Relaxed surfaces of CdZn3O4 (Cmcm)

Miller indices refer to the conventional cell with roughly a = 7.8 Å, b = 8.2 Å, c = 6.7 Å. A slab's termination, or an adsorbate's site, needn't be the most stable one. Unless it was free, the lattice is the bulk crystal's, which may come from another functional.

A (110) slab (4 Cd, 16 O and 12 Zn atoms), relaxed in r2SCAN:
32
Lattice="5.656 0 0 0 6.6796 0 0 0 23.7855" pbc="T T F"
O 1.475 1.67 7.249
Cd 5.082 1.67 7.6
O 1.199 5.01 7.614
Zn 5.019 5.01 7.794
Zn 2.041 0.007 7.99
Zn 2.041 3.333 7.99
O 4.023 3.441 8.121
O 4.023 6.579 8.121
O 1.948 0.131 10.065
O 1.948 3.209 10.065
Zn 3.895 0.022 10.161
Zn 3.895 3.318 10.161
O 4.778 1.67 10.705
Cd 1.081 5.01 10.805
Zn 1.116 1.67 10.853
O 4.505 5.01 10.919
O 1.151 1.67 12.867
Zn 4.54 5.01 12.933
Cd 4.575 1.67 12.981
O 0.878 5.01 13.081
Zn 1.761 3.362 13.624
Zn 1.761 6.658 13.624
O 3.708 3.471 13.721
O 3.708 6.549 13.721
O 1.633 0.101 15.664
O 1.633 3.239 15.664
Zn 3.615 3.347 15.795
Zn 3.615 6.672 15.795
Zn 0.637 1.67 15.992
O 4.457 1.67 16.172
Cd 0.574 5.01 16.186
O 4.181 5.01 16.536

A (110) slab (4 Cd, 16 O and 12 Zn atoms), relaxed in r2SCAN:
32
Lattice="5.656 0 0 0 6.6796 0 0 0 23.7293" pbc="T T F"
O 1.915 0.116 7.289
O 1.915 3.223 7.289
Zn 3.718 0.055 7.661
Zn 3.718 3.285 7.661
Zn 1.046 1.67 7.93
Cd 1.008 5.01 7.9
O 4.704 1.67 7.956
O 4.454 5.01 8.121
O 1.183 1.67 9.997
O 0.899 5.01 10.248
Zn 4.595 5.01 10.171
Cd 4.679 1.67 10.282
Zn 1.745 3.345 10.793
Zn 1.745 6.674 10.793
O 3.718 3.467 10.914
O 3.718 6.552 10.914
O 1.622 0.128 12.815
O 1.622 3.212 12.815
Zn 3.595 0.005 12.937
Zn 3.595 3.335 12.937
Cd 0.661 5.01 13.447
O 4.441 1.67 13.481
Zn 0.745 1.67 13.558
O 4.157 5.01 13.732
O 0.886 1.67 15.608
Cd 4.332 1.67 15.829
O 0.636 5.01 15.773
Zn 4.294 5.01 15.8
Zn 1.622 3.395 16.069
Zn 1.622 6.625 16.069
O 3.425 3.456 16.44
O 3.425 6.563 16.44
